Relaxed structures: La0.5Y0.5ScO3/KTaO3 on KTaO3(001)

Each layer is strained to the substrate's lattice, and an alloy is one ordered cell. In a superlattice, the layers' middles were held while the interfaces relaxed.

Bulk La0.5Y0.5ScO3, strained in its (001) plane, started from a⁻a⁻c⁻ tilts (La0.5Y0.5ScO3), relaxed in r2SCAN:
{"group": "Pmma", "cell": {"a": 8.103, "b": 5.643, "c": 5.643}, "sites": [["La", "2f", 0.25, 0.5, 0.5163], ["O", "2e", 0.25, 0, 0.365], ["O", "2f", 0.25, 0.5, 0.1077], ["O", "8l", 0.0698, 0.2447, 0.754], ["Sc", "2b", 0, 0.5, 0], ["Sc", "2c", 0, 0, 0.5], ["Y", "2e", 0.25, 0, 0.9667]]}
